Computed properties of Ge2Bi2Te3Se3 (Cm)

Ge2Bi2Te3Se3 was derived from GeBiTe3 (P-31m; itself a constructed crystal) by replacing 50% of the Te by Se in an ordered pattern.

r2SCAN+D3(BJ): meta-GGA DFT (our DFT code), gave the structure
G0W0@r2SCAN: many-body GW (VASP), at the r2SCAN+D3(BJ) geometry

Computing times, on virtual CPUs of a shared AMD EPYC server
Method | k-points | One run
r2SCAN+D3(BJ) (our DFT code) | 4×4×4 | 94 s on 1 CPU
r2SCAN+D3(BJ) (VASP) | 4×4×4 | not given
r2SCAN+rVV10 (VASP) | 4×4×4 | not given
SCAN+rVV10 (VASP) | 4×4×4 | not given
HSE06+D3(BJ) (VASP) | 2×2×2 | not given
Hartree-Fock+SOC (our DFT code) | 2×2×2 | 4.5 min on 4 CPUs
G0W0@r2SCAN (VASP) | 2×2×2 | not given
evGW0@r2SCAN (VASP) | 2×2×2 | not given
One run is the wall time to compute the 10-atom cell from scratch, at fixed geometry with those k-points, plus any analysis of its bands, orbitals and charges, which differs between methods.

The G0W0@r2SCAN gap is rough, as its basis and k-mesh aren't fully converged. Spin-orbit coupling is left out of the properties listed below, though the crystal holds Bi and Te.

Method | Band gap (eV) | Formation energy (eV/atom) | Volume per atom (Å³)
r2SCAN+D3(BJ) | 0.54 | −0.276 | 31.26
G0W0@r2SCAN | 0.87 | n/a | n/a

In r2SCAN+D3(BJ) the gap is direct; the valence edge is mainly Te p and Se p. The self-consistent evGW0@r2SCAN in the program VASP gives a band gap of 0.91 eV. Hartree-Fock typically makes a semiconductor's gap 5.9 eV too wide. Hartree-Fock+SOC in our DFT code disagrees on the band gap, giving 4.43 eV. LDA in the program VASP disagrees on the band gap, giving 0.00 eV.

At 0 K, r2SCAN+D3(BJ) finds no imaginary vibration at the zone centre. Its r2SCAN+D3(BJ) energy of mixing from GeBiTe3 and GeBiSe3 in the P-31m structure is +8 meV/atom.

The crystal is monoclinic (Cm). Its primitive cell in JSON:
{"lattice_angstrom": [[7.0906, -0.0057, 0.0449], [-3.5502, 6.1492, -0.0897], [0.0422, -0.0731, 7.1743]], "species": ["Ge", "Ge", "Se", "Se", "Se", "Te", "Te", "Te", "Bi", "Bi"], "fractional": [[0.0, 0.9973, 0.1658], [0.0, 0.9878, 0.8314], [0.3244, 0.0037, 0.2582], [0.0, 0.6604, 0.7509], [0.6756, 0.6793, 0.2582], [0.6596, 0.9918, 0.7137], [0.0, 0.3392, 0.2955], [0.3404, 0.3322, 0.7137], [0.3333, 0.6708, 0.0063], [0.6667, 0.3375, 0.0063]]}